Relaxed point defects in ZrTiO4 (P21212)

Each is one defect in a periodic cell, named by the atoms that it adds and removes. Nearby atoms may have rearranged, and its site needn't be the most stable one. Unless it was free, the lattice is the bulk crystal's, which may come from another functional.

Cr in place of one Ti atom (CrO64Ti15Zr16, charge +2), loosely relaxed in r2SCAN:
96
Lattice="-9.4759 0 5.6482 -9.4759 0 -5.6482 0 -10.1929 5.6482" pbc="T T T"
O -10.609 -0.879 -3.526
Ti -9.487 -2.538 -3.221
Ti -11.94 -0.132 -2.414
O -10.727 -3.44 -2.107
O -12.983 -1.652 -2.108
O -8.241 -1.619 -2.111
O -8.121 -4.27 -0.855
O -10.836 -0.814 -0.852
O -6.078 -0.79 -0.871
O -10.816 -5.902 -0.84
O -12.889 -4.268 -0.845
O -15.538 -0.829 -0.848
Zr -7.112 -2.523 -0.476
Zr -11.824 -2.584 -0.387
Zr -9.504 -10.157 0.445
Zr -14.234 -5.113 0.419
Zr -9.423 -5.118 0.41
Zr -4.773 -5.094 0.441
Zr -4.719 -0.004 0.418
Zr -9.479 -0.023 0.451
O -15.242 -3.378 0.842
O -5.781 -3.358 0.841
O -8.455 -1.765 0.845
O -13.184 -1.72 0.845
O -3.695 -1.734 0.843
O -10.501 -8.421 0.863
O -8.457 -6.872 0.867
O -13.182 -6.824 0.85
O -10.506 -3.436 0.873
O -17.922 -1.675 0.873
O -13.072 -9.298 2.114
O -8.407 -9.187 2.122
O -10.512 -6.137 2.14
O -15.333 -6.018 2.112
O -5.88 -5.992 2.114
O -17.82 -4.171 2.112
O -13.079 -4.208 2.104
O -8.353 -4.235 2.125
O -3.622 -4.178 2.103
O -15.351 -0.888 2.097
O -10.605 -0.933 2.111
O -5.852 -0.914 2.1
Ti -4.736 -2.543 2.344
Ti -14.197 -7.655 2.434
Cr -9.508 -7.598 2.434
Ti -4.75 -7.646 2.438
Ti -9.464 -2.564 2.425
Ti -14.226 -2.528 2.411
Ti -7.122 -10.175 3.214
Ti -16.576 -5.099 3.213
Ti -2.371 -5.087 3.225
Ti -7.007 -4.963 3.24
Ti -7.106 -0.01 3.224
Ti -11.898 -5.071 3.27
O -10.558 -8.411 3.439
O -15.438 -8.561 3.541
O -6.024 -8.527 3.535
O -8.39 -6.899 3.457
O -12.915 -6.761 3.533
O -17.714 -6.736 3.539
O -3.511 -6.726 3.541
O -15.448 -3.452 3.531
O -10.72 -3.477 3.543
O -5.971 -3.444 3.536
O -8.222 -1.663 3.533
O -12.975 -1.641 3.535
O -17.611 -9.389 4.798
O -8.154 -9.383 4.804
O -3.399 -9.363 4.788
O -12.816 -9.331 4.781
O -6.131 -5.955 4.784
O -15.551 -5.928 4.795
O -10.8 -5.907 4.812
O -12.877 -4.295 4.781
O -8.115 -4.286 4.795
O -10.819 -0.812 4.802
Zr -16.578 -7.666 5.203
Zr -2.373 -7.629 5.199
Zr -11.821 -2.542 5.185
Zr -7.097 -7.699 5.276
Zr -11.856 -7.59 5.288
Zr -7.125 -2.514 5.26
Zr -14.189 -10.178 6.06
Zr -9.47 -5.08 6.101
O -15.232 -8.462 6.494
O -10.494 -8.476 6.48
O -5.755 -8.484 6.512
O -13.187 -6.796 6.516
O -8.449 -6.815 6.483
O -10.498 -3.342 6.495
O -13.086 -9.272 7.754
O -8.334 -9.29 7.751
O -10.612 -6.001 7.756
Ti -9.474 -7.644 8.074
Ti -11.846 -10.191 8.864
O -10.712 -8.551 9.18

Cr in place of one Ti atom (CrO64Ti15Zr16, charge -2, atomic moments summing to 1.8 μB), loosely relaxed in r2SCAN:
96
Lattice="-9.4759 0 5.6482 -9.4759 0 -5.6482 0 -10.1929 5.6482" pbc="T T T"
Zr -9.466 -0.002 -5.199
O -10.595 -0.905 -3.535
Ti -9.477 -2.546 -3.228
O -10.715 -3.46 -2.113
O -12.984 -1.664 -2.103
O -8.229 -1.655 -2.115
O -10.809 -5.925 -0.845
O -12.873 -4.291 -0.836
O -8.14 -4.277 -0.833
O -15.555 -0.805 -0.836
O -10.803 -0.833 -0.844
O -6.07 -0.825 -0.838
Zr -11.86 -2.546 -0.462
Zr -7.102 -2.548 -0.439
Zr -14.216 -5.097 0.45
Zr -9.485 -5.095 0.449
Zr -4.734 -5.096 0.448
Zr -14.211 0 0.45
Zr -9.48 0.001 0.444
Zr -4.742 -0.001 0.448
O -10.523 -8.476 0.848
O -13.183 -6.824 0.839
O -8.426 -6.812 0.849
O -15.247 -3.368 0.84
O -10.509 -3.361 0.83
O -5.771 -3.372 0.838
O -17.916 -1.734 0.831
O -13.178 -1.727 0.842
O -8.441 -1.724 0.842
O -3.703 -1.723 0.84
O -13.1 -9.285 2.114
O -8.337 -9.309 2.107
O -15.342 -5.996 2.111
O -10.614 -5.979 2.108
O -5.851 -6.003 2.115
O -17.825 -4.194 2.109
O -13.085 -4.192 2.109
O -8.355 -4.19 2.113
O -3.607 -4.194 2.109
O -15.341 -0.903 2.109
O -10.602 -0.901 2.109
O -5.869 -0.901 2.11
Cr -9.475 -7.644 2.305
Ti -14.208 -7.652 2.419
Ti -4.743 -7.636 2.419
Ti -14.214 -2.548 2.425
Ti -9.475 -2.548 2.42
Ti -4.737 -2.547 2.447
Ti -7.121 -10.188 3.213
Ti -11.78 -10.115 3.233
Ti -7.17 -5.172 3.232
Ti -16.579 -5.094 3.228
Ti -11.829 -5.1 3.213
Ti -2.367 -5.098 3.223
Ti -11.848 -0.002 3.229
O -15.457 -8.542 3.537
O -5.973 -8.547 3.533
O -17.711 -6.737 3.542
O -12.979 -6.741 3.534
O -3.495 -6.747 3.537
O -15.461 -3.452 3.54
O -10.723 -3.442 3.534
O -5.969 -3.431 3.545
O -12.967 -1.644 3.54
O -8.235 -1.635 3.536
O -10.744 -8.568 3.552
O -8.207 -6.72 3.552
O -17.619 -9.363 4.803
O -12.872 -9.38 4.811
O -8.138 -9.384 4.809
O -3.405 -9.372 4.811
O -15.547 -5.916 4.812
O -10.814 -5.904 4.81
O -6.08 -5.908 4.811
O -12.88 -4.27 4.81
O -8.149 -4.262 4.804
O -10.811 -0.818 4.815
Zr -16.583 -7.638 5.207
Zr -11.827 -7.642 5.185
Zr -7.125 -7.645 5.185
Zr -2.369 -7.65 5.207
Zr -11.849 -2.546 5.21
Zr -7.092 -2.549 5.187
Zr -9.471 -5.097 6.093
O -15.243 -8.464 6.485
O -10.509 -8.464 6.49
O -5.771 -8.458 6.482
O -13.178 -6.831 6.484
O -8.441 -6.824 6.492
O -10.508 -3.371 6.489
O -13.084 -9.292 7.759
O -8.348 -9.287 7.757
O -10.602 -6.001 7.758
Ti -9.476 -7.643 8.075
Ti -7.109 -10.191 8.871
O -10.716 -8.551 9.19

Cr in place of one Ti atom (CrO64Ti15Zr16, charge +1, atomic moments summing to 0.9 μB), loosely relaxed in r2SCAN:
96
Lattice="-9.4759 0 5.6482 -9.4759 0 -5.6482 0 -10.1929 5.6482" pbc="T T T"
O -10.613 -0.904 -3.533
Ti -9.485 -2.545 -3.214
Ti -11.848 -0.007 -2.426
O -10.723 -3.451 -2.107
O -12.955 -1.63 -2.121
O -8.243 -1.645 -2.105
O -10.823 -5.907 -0.834
O -12.891 -4.268 -0.847
O -8.135 -4.285 -0.84
O -15.546 -0.83 -0.844
O -10.818 -0.814 -0.846
O -6.07 -0.825 -0.85
Zr -11.841 -2.557 -0.42
Zr -7.102 -2.546 -0.445
Zr -14.231 -5.104 0.428
Zr -9.459 -5.104 0.44
Zr -4.745 -5.103 0.43
Zr -4.736 -0.005 0.419
Zr -9.488 -10.168 0.456
Zr -9.478 -0.015 0.451
O -13.194 -6.826 0.846
O -15.249 -3.377 0.842
O -5.768 -3.375 0.849
O -13.189 -1.723 0.843
O -3.697 -1.732 0.84
O -10.5 -8.434 0.873
O -8.49 -6.873 0.871
O -10.514 -3.4 0.861
O -8.451 -1.753 0.852
O -17.927 -1.702 0.864
O -13.083 -9.285 2.11
O -8.394 -9.283 2.144
O -10.583 -6.078 2.148
O -15.35 -6.013 2.105
O -5.874 -5.994 2.114
O -17.823 -4.185 2.113
O -13.087 -4.207 2.102
O -8.352 -4.22 2.122
O -3.607 -4.185 2.106
O -15.349 -0.905 2.103
O -10.602 -0.917 2.119
O -5.848 -0.909 2.11
Ti -14.206 -7.651 2.438
Cr -9.51 -7.596 2.414
Ti -4.745 -7.649 2.428
Ti -9.472 -2.553 2.426
Ti -14.234 -2.524 2.418
Ti -4.675 -2.515 2.371
Ti -7.145 -10.182 3.217
Ti -16.583 -5.101 3.22
Ti -11.879 -5.09 3.235
Ti -2.37 -5.097 3.229
Ti -6.987 -4.945 3.227
Ti -11.847 0.001 3.225
Ti -7.102 -0.007 3.226
O -8.395 -6.923 3.447
O -15.45 -8.556 3.548
O -10.691 -8.483 3.461
O -6.01 -8.534 3.537
O -17.714 -6.745 3.537
O -12.976 -6.734 3.544
O -3.504 -6.735 3.541
O -15.456 -3.458 3.532
O -10.72 -3.462 3.537
O -5.96 -3.434 3.536
O -8.225 -1.659 3.539
O -12.971 -1.64 3.533
O -17.611 -9.387 4.809
O -12.845 -9.353 4.794
O -8.131 -9.394 4.819
O -3.4 -9.364 4.8
O -15.561 -5.927 4.805
O -10.808 -5.899 4.815
O -6.123 -5.942 4.777
O -12.876 -4.281 4.787
O -8.113 -4.293 4.788
O -10.818 -0.808 4.809
Zr -16.594 -7.654 5.216
Zr -11.832 -7.62 5.225
Zr -2.371 -7.636 5.215
Zr -11.821 -2.55 5.186
Zr -7.092 -7.687 5.253
Zr -7.125 -2.522 5.251
Zr -14.202 -10.181 6.073
Zr -9.47 -5.088 6.096
O -15.247 -8.464 6.499
O -10.502 -8.474 6.489
O -5.772 -8.482 6.508
O -13.181 -6.821 6.498
O -8.452 -6.826 6.472
O -10.5 -3.356 6.492
O -13.095 -9.283 7.766
O -8.341 -9.292 7.763
O -10.602 -6 7.764
Ti -9.48 -7.647 8.073
O -10.716 -8.545 9.187

Cr in place of one Ti atom (CrO128Ti31Zr32, atomic moments summing to 1.8 μB), relaxed in r2SCAN:
192
Lattice="9.4759 10.1929 0 9.4759 -10.1929 0 9.4759 0 -11.2964" pbc="T T T"
Zr 14.214 -5.092 -10.857
Zr 14.214 -0.002 -10.858
Zr 18.951 0.002 -10.86
Zr 23.688 0 -10.861
Zr 14.215 5.1 -10.862
Zr 18.953 5.096 -10.861
Zr 18.945 -5.103 -10.841
Zr 9.485 0.01 -10.84
O 13.182 -3.367 -10.453
O 22.66 -3.367 -10.452
O 15.246 -1.728 -10.453
O 19.978 -1.727 -10.452
O 24.718 -1.729 -10.453
O 17.921 1.73 -10.452
O 22.661 1.729 -10.451
O 19.982 3.368 -10.452
O 17.924 6.824 -10.452
O 17.948 -8.436 -10.428
O 19.957 -6.852 -10.427
O 15.245 -6.821 -10.449
O 17.918 -3.373 -10.448
O 10.509 -1.724 -10.449
O 13.183 1.727 -10.45
O 15.242 3.371 -10.45
O 17.834 -5.995 -9.158
O 15.341 -4.187 -9.187
O 20.079 -4.188 -9.183
O 13.089 -0.908 -9.187
O 17.826 -0.9 -9.182
O 22.567 -0.902 -9.182
O 10.599 0.896 -9.16
O 15.34 0.907 -9.181
O 20.078 0.905 -9.18
O 24.828 0.909 -9.189
O 13.074 4.191 -9.186
O 17.826 4.194 -9.181
O 22.564 4.192 -9.182
O 15.337 6.001 -9.182
O 20.078 5.998 -9.182
O 17.826 9.286 -9.185
Cr 18.953 -7.638 -8.911
Ti 14.213 -2.546 -8.87
Ti 18.947 -2.54 -8.87
Ti 23.691 -2.545 -8.874
Ti 14.21 2.547 -8.868
Ti 18.951 2.55 -8.871
Ti 23.692 2.553 -8.868
Ti 18.955 7.64 -8.87
Ti 11.847 -5.096 -8.071
Ti 16.595 -5.092 -8.079
Ti 7.122 0.011 -8.08
Ti 11.833 -0.001 -8.08
Ti 16.583 0.003 -8.071
Ti 21.324 0.003 -8.073
Ti 11.84 5.102 -8.079
Ti 16.581 5.097 -8.072
O 15.453 -6.735 -7.761
O 12.971 -3.455 -7.762
O 17.709 -3.439 -7.76
O 10.719 -1.657 -7.761
O 15.458 -1.64 -7.762
O 20.197 -1.642 -7.762
O 12.974 1.642 -7.76
O 17.708 1.647 -7.76
O 22.452 1.643 -7.758
O 8.256 1.694 -7.81
O 10.691 3.395 -7.814
O 15.452 3.456 -7.759
O 20.196 3.451 -7.761
O 12.963 6.733 -7.771
O 17.707 6.74 -7.762
O 15.462 8.556 -7.771
O 15.576 -9.366 -6.503
O 12.875 -5.918 -6.491
O 17.61 -5.895 -6.482
O 10.815 -4.281 -6.49
O 15.549 -4.269 -6.491
O 20.289 -4.286 -6.498
O 8.141 -0.811 -6.498
O 12.882 -0.83 -6.489
O 17.613 -0.816 -6.49
O 22.355 -0.825 -6.493
O 10.82 0.799 -6.481
O 15.553 0.822 -6.491
O 20.294 0.818 -6.491
O 12.851 4.27 -6.504
O 17.61 4.278 -6.491
O 15.548 5.922 -6.494
Zr 16.596 -7.631 -6.099
Zr 11.848 -2.551 -6.082
Zr 16.579 -2.544 -6.082
Zr 21.317 -2.55 -6.09
Zr 11.834 2.535 -6.098
Zr 16.582 2.549 -6.082
Zr 21.32 2.549 -6.081
Zr 16.584 7.649 -6.093
Zr 9.475 -5.095 -5.209
Zr 14.219 -5.097 -5.212
Zr 4.75 0.005 -5.224
Zr 9.476 -0.005 -5.202
Zr 14.211 0.002 -5.21
Zr 18.952 0.002 -5.21
Zr 9.477 5.104 -5.201
Zr 14.202 5.093 -5.224
O 13.188 -8.466 -4.806
O 10.506 -6.823 -4.8
O 15.249 -6.826 -4.807
O 8.444 -3.366 -4.807
O 13.185 -3.371 -4.799
O 17.921 -3.359 -4.799
O 5.769 -1.725 -4.811
O 10.506 -1.735 -4.799
O 15.243 -1.725 -4.799
O 19.982 -1.727 -4.806
O 8.449 1.73 -4.814
O 13.179 1.73 -4.807
O 17.92 1.729 -4.8
O 10.502 3.368 -4.817
O 15.239 3.371 -4.806
O 13.182 6.824 -4.811
O 13.088 -6.002 -3.53
O 10.598 -4.196 -3.527
O 15.341 -4.19 -3.531
O 8.348 -0.906 -3.531
O 13.087 -0.905 -3.531
O 17.829 -0.898 -3.528
O 5.863 0.903 -3.535
O 10.601 0.905 -3.53
O 15.34 0.909 -3.529
O 20.078 0.907 -3.532
O 8.351 4.194 -3.531
O 13.09 4.196 -3.535
O 17.825 4.192 -3.532
O 10.604 6.007 -3.531
O 15.335 5.997 -3.541
O 13.093 9.294 -3.543
Ti 14.214 -7.644 -3.223
Ti 9.473 -2.55 -3.221
Ti 14.213 -2.547 -3.22
Ti 18.952 -2.542 -3.22
Ti 9.475 2.55 -3.227
Ti 14.212 2.551 -3.222
Ti 18.951 2.55 -3.22
Ti 14.214 7.647 -3.229
Ti 7.102 -5.096 -2.427
Ti 11.844 -5.099 -2.42
Ti 2.376 0.003 -2.428
Ti 7.106 0.002 -2.424
Ti 11.845 0 -2.422
Ti 16.585 0.007 -2.42
Ti 7.108 5.1 -2.422
Ti 11.849 5.1 -2.424
O 10.717 -6.744 -2.105
O 8.228 -3.454 -2.116
O 12.968 -3.455 -2.11
O 5.981 -1.645 -2.117
O 10.717 -1.646 -2.111
O 15.46 -1.639 -2.112
O 3.494 1.648 -2.109
O 8.231 1.647 -2.117
O 12.972 1.643 -2.113
O 17.711 1.65 -2.104
O 5.981 3.455 -2.113
O 10.721 3.454 -2.119
O 15.458 3.451 -2.109
O 8.235 6.744 -2.111
O 12.972 6.745 -2.117
O 10.724 8.552 -2.117
O 10.819 -9.375 -0.84
O 8.134 -5.913 -0.839
O 12.871 -5.92 -0.837
O 6.073 -4.275 -0.849
O 10.812 -4.288 -0.831
O 15.555 -4.271 -0.842
O 3.403 -0.82 -0.849
O 8.136 -0.821 -0.843
O 12.872 -0.824 -0.842
O 17.616 -0.807 -0.831
O 6.078 0.82 -0.844
O 10.816 0.821 -0.843
O 15.558 0.825 -0.836
O 8.136 4.277 -0.843
O 12.876 4.278 -0.844
O 10.817 5.918 -0.843
Zr 11.842 -7.646 -0.428
Zr 11.838 -2.554 -0.434
Zr 7.107 -2.55 -0.438
Zr 16.59 -2.539 -0.436
Zr 7.104 2.549 -0.435
Zr 11.847 2.549 -0.437
Zr 16.587 2.552 -0.426
Zr 11.845 7.648 -0.439

Cr in place of one Ti atom (CrO128Ti31Zr32, charge -1, atomic moments summing to 2.7 μB), loosely relaxed in r2SCAN:
192
Lattice="9.4759 10.1929 0 9.4759 -10.1929 0 9.4759 0 -11.2964" pbc="T T T"
Zr 14.213 -5.093 -10.855
Zr 14.216 -0.003 -10.856
Zr 18.95 0.001 -10.86
Zr 23.693 -0.005 -10.852
Zr 14.21 5.101 -10.851
Zr 18.955 5.096 -10.86
Zr 18.947 -5.096 -10.85
Zr 9.481 -0.001 -10.85
O 17.902 -8.478 -10.452
O 15.239 -6.825 -10.46
O 20.001 -6.814 -10.452
O 13.182 -3.366 -10.456
O 17.923 -3.361 -10.458
O 22.657 -3.371 -10.451
O 10.503 -1.737 -10.458
O 15.246 -1.731 -10.456
O 19.984 -1.724 -10.455
O 24.722 -1.726 -10.451
O 13.188 1.727 -10.46
O 17.922 1.73 -10.456
O 22.656 1.726 -10.457
O 15.247 3.369 -10.457
O 19.982 3.366 -10.456
O 17.919 6.819 -10.454
O 17.811 -5.979 -9.192
O 15.338 -4.188 -9.188
O 20.068 -4.185 -9.183
O 13.091 -0.909 -9.189
O 17.826 -0.899 -9.187
O 22.561 -0.899 -9.182
O 10.617 0.881 -9.192
O 15.344 0.9 -9.189
O 20.077 0.907 -9.186
O 24.804 0.912 -9.185
O 13.098 4.183 -9.185
O 17.828 4.189 -9.187
O 22.56 4.197 -9.189
O 15.343 5.994 -9.182
O 20.078 5.995 -9.186
O 17.835 9.28 -9.183
Cr 18.95 -7.646 -8.996
Ti 14.214 -2.548 -8.872
Ti 18.956 -2.547 -8.871
Ti 18.952 2.549 -8.872
Ti 23.693 2.543 -8.876
Ti 14.209 2.554 -8.875
Ti 18.946 7.645 -8.871
Ti 23.688 -2.549 -8.844
Ti 11.847 -5.095 -8.078
Ti 16.601 -5.101 -8.089
Ti 11.828 0.004 -8.09
Ti 16.582 0.001 -8.078
Ti 21.324 0.006 -8.077
Ti 7.166 0.069 -8.064
Ti 11.783 5.025 -8.064
Ti 16.581 5.092 -8.078
O 15.45 -6.739 -7.769
O 12.97 -3.454 -7.765
O 17.708 -3.442 -7.766
O 10.72 -1.655 -7.766
O 15.459 -1.642 -7.766
O 20.194 -1.636 -7.764
O 12.977 1.642 -7.769
O 17.71 1.644 -7.764
O 22.443 1.648 -7.763
O 15.46 3.448 -7.764
O 20.195 3.452 -7.764
O 12.974 6.747 -7.756
O 17.709 6.732 -7.763
O 15.451 8.539 -7.755
O 8.207 1.62 -7.746
O 10.743 3.472 -7.745
O 15.551 -9.379 -6.491
O 12.875 -5.915 -6.494
O 17.608 -5.906 -6.495
O 10.817 -4.278 -6.493
O 15.548 -4.268 -6.493
O 20.28 -4.262 -6.493
O 8.146 -0.837 -6.493
O 12.88 -0.829 -6.494
O 17.612 -0.819 -6.493
O 22.345 -0.808 -6.491
O 10.82 0.807 -6.496
O 15.553 0.819 -6.495
O 20.287 0.825 -6.495
O 12.875 4.28 -6.491
O 17.617 4.271 -6.495
O 15.559 5.903 -6.491
Zr 16.603 -7.652 -6.118
Zr 21.333 -2.554 -6.103
Zr 11.849 -2.547 -6.087
Zr 16.579 -2.549 -6.087
Zr 16.583 2.546 -6.088
Zr 11.823 2.554 -6.118
Zr 21.32 2.551 -6.088
Zr 16.569 7.649 -6.102
Zr 9.473 -5.09 -5.216
Zr 14.226 -5.103 -5.22
Zr 4.739 0.002 -5.215
Zr 9.474 0.002 -5.22
Zr 14.202 0.007 -5.22
Zr 18.955 -0.006 -5.216
Zr 9.477 5.094 -5.219
Zr 14.211 5.094 -5.216
O 13.181 -8.465 -4.804
O 10.504 -6.822 -4.805
O 15.245 -6.836 -4.815
O 8.442 -3.365 -4.808
O 13.186 -3.373 -4.805
O 17.923 -3.369 -4.805
O 5.766 -1.73 -4.801
O 10.505 -1.728 -4.805
O 15.241 -1.723 -4.806
O 19.985 -1.732 -4.809
O 8.446 1.731 -4.801
O 13.182 1.739 -4.814
O 17.923 1.725 -4.805
O 10.505 3.365 -4.801
O 15.246 3.368 -4.805
O 13.185 6.826 -4.801
O 13.09 -5.999 -3.536
O 10.601 -4.192 -3.535
O 15.342 -4.192 -3.536
O 8.351 -0.903 -3.536
O 13.087 -0.904 -3.537
O 17.828 -0.904 -3.536
O 5.863 0.903 -3.533
O 10.599 0.902 -3.535
O 15.339 0.903 -3.536
O 20.079 0.906 -3.537
O 8.352 4.194 -3.535
O 13.089 4.194 -3.533
O 17.825 4.191 -3.538
O 10.601 6 -3.536
O 15.339 6 -3.535
O 13.089 9.288 -3.534
Ti 14.219 -7.639 -3.232
Ti 9.474 -2.548 -3.227
Ti 14.214 -2.547 -3.23
Ti 18.954 -2.547 -3.228
Ti 9.475 2.549 -3.225
Ti 14.208 2.545 -3.232
Ti 18.951 2.549 -3.227
Ti 14.213 7.645 -3.224
Ti 7.105 -5.1 -2.427
Ti 11.847 -5.094 -2.424
Ti 2.372 0.005 -2.427
Ti 7.109 0.003 -2.428
Ti 11.843 -0.002 -2.426
Ti 16.583 -0.001 -2.425
Ti 7.11 5.101 -2.426
Ti 11.845 5.096 -2.428
O 10.721 -6.741 -2.118
O 8.231 -3.454 -2.118
O 12.97 -3.45 -2.117
O 5.982 -1.643 -2.116
O 10.719 -1.646 -2.116
O 15.458 -1.646 -2.118
O 3.497 1.645 -2.121
O 8.232 1.643 -2.115
O 12.967 1.644 -2.118
O 17.707 1.646 -2.118
O 5.985 3.453 -2.119
O 10.719 3.453 -2.115
O 15.455 3.451 -2.121
O 8.234 6.743 -2.115
O 12.97 6.74 -2.116
O 10.722 8.55 -2.119
O 10.816 -9.372 -0.848
O 8.136 -5.918 -0.848
O 12.878 -5.915 -0.848
O 6.076 -4.28 -0.847
O 10.815 -4.281 -0.843
O 15.557 -4.278 -0.845
O 3.4 -0.817 -0.848
O 8.137 -0.821 -0.848
O 12.871 -0.819 -0.846
O 17.614 -0.816 -0.844
O 6.079 0.818 -0.847
O 10.813 0.82 -0.848
O 15.55 0.817 -0.848
O 8.14 4.276 -0.848
O 12.874 4.278 -0.847
O 10.816 5.917 -0.848
Zr 11.848 -7.644 -0.438
Zr 7.106 -2.55 -0.44
Zr 11.847 -2.553 -0.431
Zr 16.58 -2.544 -0.431
Zr 7.106 2.549 -0.439
Zr 11.846 2.548 -0.439
Zr 16.579 2.547 -0.438
Zr 11.846 7.647 -0.44

One interstitial Ni atom (NiO64Ti16Zr16, charge +2, atomic moments summing to 1.9 μB), loosely relaxed in r2SCAN:
97
Lattice="-9.4759 0 5.6482 -9.4759 0 -5.6482 0 -10.1929 5.6482" pbc="T T T"
O -10.617 -0.9 -3.564
Ti -9.539 -2.566 -3.267
Ti -7.338 -0.046 -2.479
O -10.722 -3.464 -2.132
O -12.977 -1.636 -2.114
O -8.272 -1.642 -2.106
O -10.846 -5.933 -0.868
O -12.884 -4.268 -0.876
O -8.117 -4.246 -0.868
O -10.814 -0.82 -0.871
O -15.58 -0.824 -0.848
O -6.025 -0.778 -0.824
Zr -11.852 -2.549 -0.451
Zr -7.071 -2.533 -0.436
Zr -9.489 -10.176 0.409
Zr -14.229 -5.101 0.378
Zr -9.481 -5.089 0.362
Zr -4.735 -5.078 0.379
Zr -9.473 -0.005 0.408
O -10.54 -8.458 0.827
O -13.203 -6.806 0.848
O -8.467 -6.81 0.817
O -15.254 -3.369 0.829
O -10.494 -3.366 0.817
O -5.757 -3.371 0.847
O -17.917 -1.689 0.845
O -13.203 -1.722 0.819
O -8.42 -1.72 0.828
O -3.695 -1.741 0.859
O -8.394 -9.258 2.056
O -15.35 -5.968 2.094
O -10.61 -5.98 2.077
O -5.874 -5.992 2.073
O -17.838 -4.173 2.08
O -13.089 -4.186 2.073
O -8.352 -4.198 2.077
O -3.612 -4.209 2.095
O -15.357 -0.855 2.131
O -10.569 -0.92 2.056
O -13.079 -9.243 2.151
O -5.884 -0.934 2.152
Ti -4.781 -7.54 2.348
Ti -14.18 -2.642 2.349
Ti -9.531 -7.583 2.387
Ti -9.432 -2.597 2.388
Ti -14.246 -7.566 2.452
Ti -4.72 -2.612 2.453
Ti -11.828 -10.189 3.231
Ti -11.817 -5.077 3.225
Ti -7.147 -5.106 3.224
Ti -2.38 -5.132 3.208
Ti -16.585 -5.047 3.208
Ni -4.743 -10.186 3.524
O -5.958 -8.567 3.496
O -15.461 -8.542 3.533
O -10.711 -8.533 3.524
O -17.717 -6.715 3.516
O -12.976 -6.703 3.544
O -8.235 -6.739 3.505
O -3.506 -6.741 3.521
O -5.986 -3.475 3.544
O -15.456 -3.437 3.522
O -10.727 -3.44 3.505
O -13.004 -1.61 3.496
O -8.251 -1.645 3.524
O -8.152 -9.373 4.744
O -10.809 -0.806 4.744
O -17.625 -9.357 4.777
O -12.859 -9.355 4.8
O -3.462 -9.401 4.824
O -15.554 -5.91 4.772
O -10.811 -5.898 4.769
O -6.089 -5.937 4.763
O -8.153 -4.28 4.769
O -12.874 -4.241 4.763
Zr -7.094 -7.66 5.185
Zr -16.587 -7.629 5.197
Zr -11.829 -7.638 5.199
Zr -2.417 -7.645 5.213
Zr -11.869 -2.519 5.184
Zr -7.135 -2.542 5.199
Zr -14.22 -10.186 6.019
Zr -9.48 -5.09 6.073
Zr -4.743 -10.187 6.323
O -15.232 -8.454 6.465
O -10.519 -8.489 6.492
O -5.789 -8.436 6.507
O -13.181 -6.807 6.478
O -8.448 -6.83 6.463
O -10.513 -3.348 6.462
O -8.345 -9.28 7.731
O -10.6 -6.007 7.728
O -13.081 -9.321 7.78
Ti -9.426 -7.611 8.029
Ti -11.624 -10.135 8.82
Ti -7.138 -10.183 8.878
O -10.69 -8.537 9.19

One interstitial Ni atom (NiO64Ti16Zr16, charge +4), loosely relaxed in r2SCAN:
97
Lattice="-9.4759 0 5.6482 -9.4759 0 -5.6482 0 -10.1929 5.6482" pbc="T T T"
O -10.576 -0.863 -3.52
Ti -9.523 -2.523 -3.248
Ti -11.904 -0.087 -2.39
Ti -7.136 -0.165 -2.324
O -10.721 -3.426 -2.096
O -12.969 -1.675 -2.096
O -8.244 -1.641 -2.064
O -8.111 -4.262 -0.863
O -15.58 -0.84 -0.861
O -6.07 -0.811 -0.851
O -10.762 -5.923 -0.834
O -12.847 -4.272 -0.831
O -10.843 -0.829 -0.83
Zr -11.845 -2.55 -0.355
Zr -7.094 -2.573 -0.363
Zr -9.464 -10.176 0.403
Zr -14.222 -5.094 0.423
Zr -9.408 -5.107 0.427
Zr -4.752 -5.121 0.402
Zr -9.468 -0.008 0.424
Zr -4.685 -0.008 0.457
O -10.456 -3.415 0.841
O -13.233 -1.685 0.84
O -10.494 -8.45 0.884
O -8.278 -6.898 0.851
O -13.168 -6.814 0.862
O -15.252 -3.379 0.872
O -5.775 -3.444 0.892
O -3.698 -1.773 0.861
O -17.914 -1.657 0.893
O -8.437 -1.722 0.874
O -13.058 -9.302 2.099
O -8.247 -9.142 2.134
Ni -7.108 -7.646 2.111
O -5.968 -6.152 2.134
O -15.345 -6.009 2.089
O -10.616 -6.008 2.077
O -13.076 -4.161 2.107
O -8.333 -4.207 2.113
O -3.638 -4.237 2.128
O -17.828 -4.133 2.076
O -5.861 -0.967 2.076
O -15.358 -0.894 2.112
O -10.614 -0.94 2.108
Ti -14.164 -7.64 2.392
Ti -9.479 -2.578 2.419
Ti -4.691 -2.577 2.4
Ti -14.212 -2.521 2.417
Ti -4.448 -7.669 2.454
Ti -9.766 -7.624 2.453
Ti -11.891 -5.072 3.235
Ti -16.548 -4.997 3.16
Ti -7.142 -0.104 3.16
Ti -11.8 -0.03 3.237
Ti -2.309 -5.013 3.258
Ti -7.079 -4.935 3.324
O -6.05 -8.445 3.396
O -8.165 -6.849 3.397
O -15.421 -8.614 3.47
O -17.747 -6.68 3.469
O -12.972 -6.738 3.548
O -10.725 -3.477 3.547
O -12.966 -1.626 3.547
O -10.764 -8.59 3.592
O -3.451 -6.703 3.592
O -5.97 -3.46 3.584
O -15.446 -3.418 3.553
O -8.244 -1.683 3.554
O -17.635 -9.397 4.747
O -15.532 -5.896 4.747
O -12.929 -9.371 4.814
O -8.118 -9.363 4.81
O -3.44 -9.321 4.76
Zr -16.583 -7.646 4.84
O -10.773 -5.975 4.759
O -6.097 -5.932 4.81
O -12.864 -4.307 4.807
O -8.146 -4.292 4.796
O -10.824 -0.795 4.807
Zr -11.855 -7.669 5.217
Zr -2.363 -7.625 5.216
Zr -11.845 -2.549 5.181
Zr -7.108 -7.647 5.31
Zr -7.122 -2.53 5.285
Zr -14.281 -10.185 6.076
Zr -9.53 -5.092 6.105
O -10.521 -8.48 6.508
O -5.73 -8.488 6.465
O -15.414 -8.395 6.499
O -13.196 -6.843 6.534
O -8.484 -6.805 6.466
O -10.516 -3.328 6.509
O -13.075 -9.285 7.727
O -8.346 -9.284 7.738
O -10.632 -5.991 7.748
Ti -9.527 -7.654 8.039
O -10.718 -8.556 9.197
